Relaxed structures: P63/mmc Ti(0001) on P-6m2 TaN(10-11)

6 cells of Ti(0001) on 4 of TaN(10-11), with [11-20] along [1-210]; the film is strained by +0.9% and +0.0% in the plane and −0.2% along its normal. The learned potential PET-MAD placed the film on the substrate, for up to three pairs of terminations. DFT then relaxed up to 6 Å on each side of the interface, with the rest of the substrate held and the rest of the film rigid, and the same atoms of each slab alone.

The interface (N28Ta28Ti30), relaxed in r2SCAN+rVV10:
86
Lattice="2.9305 0 0 0 15.3569 0 0 0 36" pbc="T T F"
N 2.93 2.987 6.533
N 1.465 6.826 6.533
N 2.93 10.665 6.533
N 1.465 14.504 6.533
Ta 1.47 1.493 6.779
Ta 0.005 5.332 6.779
Ta 1.47 9.171 6.779
Ta 0.005 13.01 6.779
N 0.001 0.914 8.358
N 1.466 4.753 8.358
N 0.001 8.592 8.358
N 1.466 12.431 8.358
Ta 0.001 3.108 8.657
Ta 1.467 6.948 8.657
Ta 0.001 10.787 8.657
Ta 1.467 14.626 8.657
N 1.465 2.589 10.278
N 0 6.428 10.278
N 1.465 10.268 10.278
N 0 14.107 10.278
Ta 0.001 0.962 10.565
Ta 1.466 4.801 10.565
Ta 0.001 8.641 10.565
Ta 1.466 12.48 10.565
N 1.465 0.446 12.148
N 0 4.285 12.148
N 1.465 8.125 12.148
N 0 11.964 12.148
Ta 1.465 2.646 12.466
Ta 0 6.485 12.466
Ta 1.465 10.324 12.466
Ta 0 14.163 12.466
N 2.923 2.124 14.052
N 1.465 5.966 14.053
N 0.007 9.802 14.051
N 1.465 13.645 14.053
Ta 1.456 0.487 14.375
Ta 2.926 4.328 14.362
Ta 1.475 8.165 14.375
Ta 0.004 12.006 14.362
N 1.454 3.811 15.915
N 1.477 11.49 15.915
N 0.013 7.648 15.965
N 2.917 15.327 15.965
Ta 2.908 2.157 16.285
Ta 1.463 6.012 16.285
Ta 0.023 9.835 16.284
Ta 1.468 13.69 16.285
N 1.395 1.693 17.885
N 2.92 5.509 17.855
N 1.534 9.371 17.884
N 0.011 13.187 17.855
Ta 1.46 3.859 18.103
Ta 1.472 11.538 18.102
Ta 0.034 7.672 18.247
Ta 2.896 15.349 18.248
Ti 1.013 2.107 20.096
Ti 2.805 5.198 20.068
Ti 1.902 9.783 20.096
Ti 0.127 12.875 20.069
Ti 1.027 7.539 20.809
Ti 1.907 15.22 20.809
Ti 2.176 3.455 22.576
Ti 0.742 11.131 22.58
Ti 0.594 1.014 22.791
Ti 0.79 5.92 22.755
Ti 2.329 8.688 22.792
Ti 2.127 13.596 22.754
Ti 2.191 0 24.971
Ti 0.726 2.559 24.971
Ti 2.191 5.119 24.971
Ti 0.726 7.678 24.971
Ti 2.191 10.238 24.971
Ti 0.726 12.797 24.971
Ti 0.721 0.866 27.324
Ti 2.186 3.425 27.324
Ti 0.721 5.985 27.324
Ti 2.186 8.544 27.324
Ti 0.721 11.104 27.324
Ti 2.186 13.663 27.324
Ti 2.185 0.004 29.489
Ti 0.72 2.564 29.489
Ti 2.185 5.123 29.489
Ti 0.72 7.683 29.489
Ti 2.185 10.242 29.489
Ti 0.72 12.802 29.489

The strained slab of P63/mmc Ti(0001) alone (Ti30), relaxed in r2SCAN+rVV10:
30
Lattice="2.9305 0 0 0 15.3569 0 0 0 22.4" pbc="T T F"
Ti 2.188 0.047 6.706
Ti 0.725 2.605 6.706
Ti 2.19 5.164 6.706
Ti 0.726 7.725 6.706
Ti 2.189 10.283 6.706
Ti 0.725 12.842 6.706
Ti 0.725 0.906 8.854
Ti 2.192 3.466 8.853
Ti 0.726 6.025 8.853
Ti 2.193 8.584 8.854
Ti 0.727 11.144 8.854
Ti 2.192 13.704 8.853
Ti 2.192 0.023 11.202
Ti 0.727 2.583 11.202
Ti 2.192 5.142 11.202
Ti 0.727 7.702 11.202
Ti 2.192 10.261 11.202
Ti 0.727 12.821 11.202
Ti 0.722 0.889 13.554
Ti 2.187 3.449 13.554
Ti 0.722 6.008 13.554
Ti 2.187 8.568 13.554
Ti 0.722 11.127 13.554
Ti 2.187 13.687 13.554
Ti 2.186 0.028 15.719
Ti 0.721 2.587 15.719
Ti 2.186 5.147 15.719
Ti 0.721 7.706 15.719
Ti 2.186 10.266 15.719
Ti 0.721 12.825 15.719
